Relaxed point defects in In7AlP8 (F-43m)

Each is one defect in a periodic cell, named by the atoms that it adds and removes. Nearby atoms may have rearranged, and its site needn't be the most stable one. Unless it was free, the lattice is the bulk crystal's, which may come from another functional.

One interstitial He atom (Al4HeIn28P32), relaxed in r2SCAN with the lattice free:
65
Lattice="0 0 -11.7101 11.7101 0 0 11.7101 -11.7101 -11.7101" pbc="T T T"
In 14.634 -11.701 -20.498
P 13.103 -10.309 -18.972
P 19.025 -10.247 -19.035
Al 23.408 -11.702 -17.579
In 14.634 -8.783 -17.58
In 20.489 -8.783 -17.565
P 22.015 -10.309 -16.174
P 18.962 -7.256 -16.174
P 16.1 -10.243 -16.11
P 13.167 -7.323 -16.11
In 14.634 -11.703 -14.643
In 20.489 -11.701 -14.643
In 11.697 -8.783 -14.643
In 17.571 -8.783 -14.643
In 8.779 -5.865 -14.643
In 14.634 -5.862 -14.643
P 13.167 -10.243 -13.177
P 16.1 -7.323 -13.177
P 7.319 -4.394 -13.177
P 18.962 -10.309 -13.113
P 10.305 -7.256 -13.113
P 13.088 -4.474 -13.097
Al 17.569 -11.702 -11.708
In 14.634 -8.783 -11.706
In 20.489 -8.783 -11.722
Al 11.698 -5.864 -11.708
In 17.562 -5.856 -11.715
In 8.779 -2.928 -11.706
In 14.634 -2.928 -11.709
P 16.164 -10.309 -10.315
P 21.953 -10.247 -10.252
P 13.103 -7.256 -10.315
P 19.025 -7.319 -10.252
P 10.305 -4.458 -10.315
P 7.252 -1.397 -10.315
P 16.1 -4.394 -10.248
P 13.167 -1.461 -10.248
In 11.712 -8.783 -8.788
In 17.555 -8.783 -8.788
In 14.634 -5.865 -8.788
In 8.779 -5.849 -8.788
In 5.861 -2.928 -8.788
In 11.697 -2.928 -8.788
In 8.779 -0.006 -8.788
P 10.242 -7.319 -7.324
P 16.164 -7.256 -7.262
P 7.252 -4.458 -7.262
P 13.167 -4.394 -7.328
P 4.39 -1.461 -7.328
P 10.305 -1.397 -7.262
In 11.706 -5.856 -5.861
Al 17.569 -5.864 -5.869
In 8.779 -2.928 -5.87
In 14.634 -2.928 -5.868
In 5.852 0 -5.861
P 16.18 -4.474 -4.479
P 13.088 -1.382 -4.479
P 10.239 -4.394 -4.4
P 7.319 -1.461 -4.4
In 5.858 -2.928 -2.933
In 11.699 -2.928 -2.933
He 14.634 -2.928 -2.933
P 10.239 -1.461 -1.467
P 4.47 -1.382 -1.387
In 11.706 0 -0.005
